Relaxed crystal structures

(H3O)2HfF6 (P-3m1), relaxed in r2SCAN+rVV10:
{"group": "P-3m1", "cell": {"a": 6.693, "c": 4.781}, "sites": [["Hf", "1a", 0, 0, 0], ["O", "2d", "1/3", "2/3", 0.4595], ["H", "6i", 0.2522, 0.7478, 0.3798], ["F", "6i", 0.1411, 0.8589, 0.2396]]}

(H3O)4HfRuF12 (P-1), relaxed in r2SCAN+rVV10:
{"group": "P-1", "cell": {"a": 5.496, "b": 6.191, "c": 9.529, "alpha": 92.13, "beta": 100, "gamma": 112.9}, "sites": [["Hf", "1a", 0, 0, 0], ["Ru", "1b", 0, 0, 0.5], ["O", "2i", 0.3304, 0.6195, 0.6818], ["O", "2i", 0.3344, 0.6265, 0.2004], ["H", "2i", 0.1671, 0.4853, 0.1528], ["H", "2i", 0.168, 0.4728, 0.6334], ["H", "2i", 0.2773, 0.7542, 0.6928], ["H", "2i", 0.2909, 0.7695, 0.2085], ["H", "2i", 0.4746, 0.6631, 0.1384], ["H", "2i", 0.4752, 0.6663, 0.6224], ["F", "2i", 0.0712, 0.7369, 0.9099], ["F", "2i", 0.0784, 0.7485, 0.4156], ["F", "2i", 0.2018, 0.9798, 0.6771], ["F", "2i", 0.235, 0.9878, 0.1824], ["F", "2i", 0.3117, 0.2622, 0.4638], ["F", "2i", 0.3184, 0.2552, 0.9499]]}

(H3O)2HfF6 (P-1), no spin, relaxed in r2SCAN+rVV10:
{"group": "P-1", "cell": {"a": 4.789, "b": 5.575, "c": 6.329, "alpha": 112.37, "beta": 93.28, "gamma": 100.45}, "sites": [["Hf", "1a", 0, 0, 0], ["O", "2i", 0.3884, 0.3441, 0.6344], ["H", "2i", 0.2592, 0.4756, 0.6766], ["H", "2i", 0.2967, 0.1832, 0.4904], ["H", "2i", 0.4098, 0.289, 0.7674], ["F", "2i", 0.0732, 0.6666, 0.7636], ["F", "2i", 0.1799, 0.9478, 0.2702], ["F", "2i", 0.3705, 0.2101, 0.9704]]}

(H3O)4AgHfF12 (P-1), relaxed in r2SCAN+rVV10:
{"group": "P-1", "cell": {"a": 5.498, "b": 6.208, "c": 9.534, "alpha": 91.01, "beta": 100.88, "gamma": 113.42}, "sites": [["Ag", "1a", 0, 0, 0], ["Hf", "1b", 0, 0, 0.5], ["O", "2i", 0.3229, 0.6165, 0.1868], ["O", "2i", 0.3333, 0.6249, 0.7008], ["H", "2i", 0.1524, 0.4694, 0.1358], ["H", "2i", 0.1647, 0.4853, 0.6509], ["H", "2i", 0.2736, 0.7536, 0.194], ["H", "2i", 0.2905, 0.7664, 0.7116], ["H", "2i", 0.4645, 0.6607, 0.1285], ["H", "2i", 0.4735, 0.6661, 0.6388], ["F", "2i", 0.0711, 0.7367, 0.4154], ["F", "2i", 0.0879, 0.7294, 0.9174], ["F", "2i", 0.1972, 0.9761, 0.1836], ["F", "2i", 0.2338, 0.9874, 0.6852], ["F", "2i", 0.3206, 0.2616, 0.9727], ["F", "2i", 0.3233, 0.2535, 0.4505]]}

(H3O)4HfWF12 (C2/m), relaxed in r2SCAN+rVV10:
{"group": "C2/m", "cell": {"a": 11.408, "b": 6.01, "c": 9.508, "beta": 117.59}, "sites": [["Hf", "2a", 0, 0, 0], ["W", "2c", 0, 0, 0.5], ["O", "4i", 0.3608, 0, 0.7115], ["O", "4i", 0.3628, 0, 0.2178], ["H", "4i", 0.2739, 0, 0.7202], ["H", "4i", 0.2797, 0, 0.2294], ["H", "8j", 0.1337, 0.368, 0.8462], ["H", "8j", 0.1345, 0.3687, 0.35], ["F", "4i", 0.1445, 0, 0.2264], ["F", "4i", 0.1516, 0, 0.7242], ["F", "8j", 0.1041, 0.2314, 0.9568], ["F", "8j", 0.1083, 0.2276, 0.4718]]}

(H3O)4HfOsF12 (P-1), relaxed in r2SCAN+rVV10:
{"group": "P-1", "cell": {"a": 5.566, "b": 6.155, "c": 9.558, "alpha": 91.07, "beta": 100.79, "gamma": 113.19}, "sites": [["Hf", "1a", 0, 0, 0], ["Os", "1b", 0, 0, 0.5], ["O", "2i", 0.3241, 0.6209, 0.691], ["O", "2i", 0.3387, 0.6295, 0.2004], ["H", "2i", 0.1628, 0.475, 0.6405], ["H", "2i", 0.1728, 0.4905, 0.1486], ["H", "2i", 0.2728, 0.7624, 0.6944], ["H", "2i", 0.2943, 0.7718, 0.2101], ["H", "2i", 0.4663, 0.6626, 0.6351], ["H", "2i", 0.478, 0.6725, 0.1388], ["F", "2i", 0.063, 0.7278, 0.919], ["F", "2i", 0.0774, 0.7391, 0.4235], ["F", "2i", 0.2028, 0.9684, 0.685], ["F", "2i", 0.2232, 0.9847, 0.187], ["F", "2i", 0.3147, 0.247, 0.4645], ["F", "2i", 0.3263, 0.2481, 0.9528]]}

(H3O)4RhHfF12 (P-1), relaxed in r2SCAN+rVV10:
{"group": "P-1", "cell": {"a": 5.52, "b": 6.118, "c": 9.566, "alpha": 90.94, "beta": 100.28, "gamma": 113.33}, "sites": [["Rh", "1a", 0, 0, 0], ["Hf", "1b", 0, 0, 0.5], ["O", "2i", 0.3199, 0.6158, 0.1832], ["O", "2i", 0.3341, 0.626, 0.7025], ["H", "2i", 0.1566, 0.4668, 0.1341], ["H", "2i", 0.1664, 0.4869, 0.6518], ["H", "2i", 0.2684, 0.7547, 0.1897], ["H", "2i", 0.2939, 0.772, 0.7099], ["H", "2i", 0.4637, 0.6616, 0.1259], ["H", "2i", 0.4776, 0.6646, 0.6425], ["F", "2i", 0.0712, 0.7336, 0.4151], ["F", "2i", 0.0836, 0.7482, 0.9191], ["F", "2i", 0.1961, 0.9762, 0.1794], ["F", "2i", 0.238, 0.993, 0.6826], ["F", "2i", 0.3127, 0.2565, 0.9673], ["F", "2i", 0.316, 0.2575, 0.4451]]}

(H3O)4HfIrF12 (P-1), relaxed in r2SCAN+rVV10:
{"group": "P-1", "cell": {"a": 5.53, "b": 6.171, "c": 9.509, "alpha": 91.57, "beta": 100.36, "gamma": 113.08}, "sites": [["Hf", "1a", 0, 0, 0], ["Ir", "1b", 0, 0, 0.5], ["O", "2i", 0.3253, 0.6188, 0.685], ["O", "2i", 0.3354, 0.6275, 0.2007], ["H", "2i", 0.1613, 0.4716, 0.6353], ["H", "2i", 0.1686, 0.4874, 0.1509], ["H", "2i", 0.2747, 0.757, 0.6921], ["H", "2i", 0.2917, 0.7701, 0.2102], ["H", "2i", 0.4672, 0.6622, 0.6267], ["H", "2i", 0.4753, 0.6672, 0.1387], ["F", "2i", 0.0687, 0.7332, 0.9142], ["F", "2i", 0.0795, 0.7409, 0.4187], ["F", "2i", 0.2037, 0.977, 0.6814], ["F", "2i", 0.2298, 0.9874, 0.1854], ["F", "2i", 0.3121, 0.2604, 0.4673], ["F", "2i", 0.3221, 0.2528, 0.9511]]}

(H3O)4HfNbF12 (P-1), relaxed in r2SCAN+rVV10:
{"group": "P-1", "cell": {"a": 5.492, "b": 6.388, "c": 9.47, "alpha": 94.98, "beta": 99.89, "gamma": 111.98}, "sites": [["Hf", "1a", 0, 0, 0], ["Nb", "1b", 0, 0, 0.5], ["O", "2i", 0.3408, 0.6327, 0.1944], ["O", "2i", 0.347, 0.6277, 0.687], ["H", "2i", 0.1786, 0.4867, 0.1529], ["H", "2i", 0.1812, 0.4828, 0.6415], ["H", "2i", 0.2852, 0.7651, 0.2062], ["H", "2i", 0.2936, 0.7574, 0.7044], ["H", "2i", 0.4702, 0.6691, 0.1273], ["H", "2i", 0.4794, 0.6697, 0.6201], ["F", "2i", 0.057, 0.7307, 0.4056], ["F", "2i", 0.0593, 0.7371, 0.9004], ["F", "2i", 0.2123, 0.9778, 0.6783], ["F", "2i", 0.218, 0.9729, 0.1842], ["F", "2i", 0.3259, 0.2564, 0.4688], ["F", "2i", 0.3316, 0.2412, 0.9648]]}

(H3O)4HfTaF12 (P-1), relaxed in r2SCAN+rVV10:
{"group": "P-1", "cell": {"a": 5.496, "b": 6.405, "c": 9.402, "alpha": 95.14, "beta": 99.49, "gamma": 111.78}, "sites": [["Hf", "1a", 0, 0, 0], ["Ta", "1b", 0, 0, 0.5], ["O", "2i", 0.3381, 0.6315, 0.1945], ["O", "2i", 0.352, 0.6301, 0.6864], ["H", "2i", 0.1773, 0.4858, 0.1533], ["H", "2i", 0.1871, 0.4864, 0.6403], ["H", "2i", 0.2818, 0.7632, 0.2068], ["H", "2i", 0.2992, 0.7602, 0.7029], ["H", "2i", 0.4682, 0.6683, 0.1271], ["H", "2i", 0.4846, 0.6694, 0.6189], ["F", "2i", 0.0506, 0.7265, 0.4064], ["F", "2i", 0.0592, 0.7376, 0.8987], ["F", "2i", 0.2155, 0.9714, 0.1849], ["F", "2i", 0.2204, 0.9809, 0.6765], ["F", "2i", 0.321, 0.263, 0.4721], ["F", "2i", 0.3313, 0.2399, 0.9646]]}

(H3O)4PtHfF12 (P-1), relaxed in r2SCAN+rVV10:
{"group": "P-1", "cell": {"a": 5.51, "b": 6.127, "c": 9.566, "alpha": 91.44, "beta": 99.99, "gamma": 112.79}, "sites": [["Pt", "1a", 0, 0, 0], ["Hf", "1b", 0, 0, 0.5], ["O", "2i", 0.3292, 0.6231, 0.184], ["O", "2i", 0.332, 0.6249, 0.6996], ["H", "2i", 0.1649, 0.487, 0.649], ["H", "2i", 0.1716, 0.4775, 0.1347], ["H", "2i", 0.2745, 0.7618, 0.1896], ["H", "2i", 0.2909, 0.7704, 0.7087], ["H", "2i", 0.4743, 0.664, 0.6389], ["H", "2i", 0.4757, 0.6676, 0.1274], ["F", "2i", 0.073, 0.7322, 0.4167], ["F", "2i", 0.0841, 0.7489, 0.9192], ["F", "2i", 0.2037, 0.9766, 0.1823], ["F", "2i", 0.2303, 0.9897, 0.6842], ["F", "2i", 0.3158, 0.2653, 0.9687], ["F", "2i", 0.32, 0.2546, 0.4493]]}
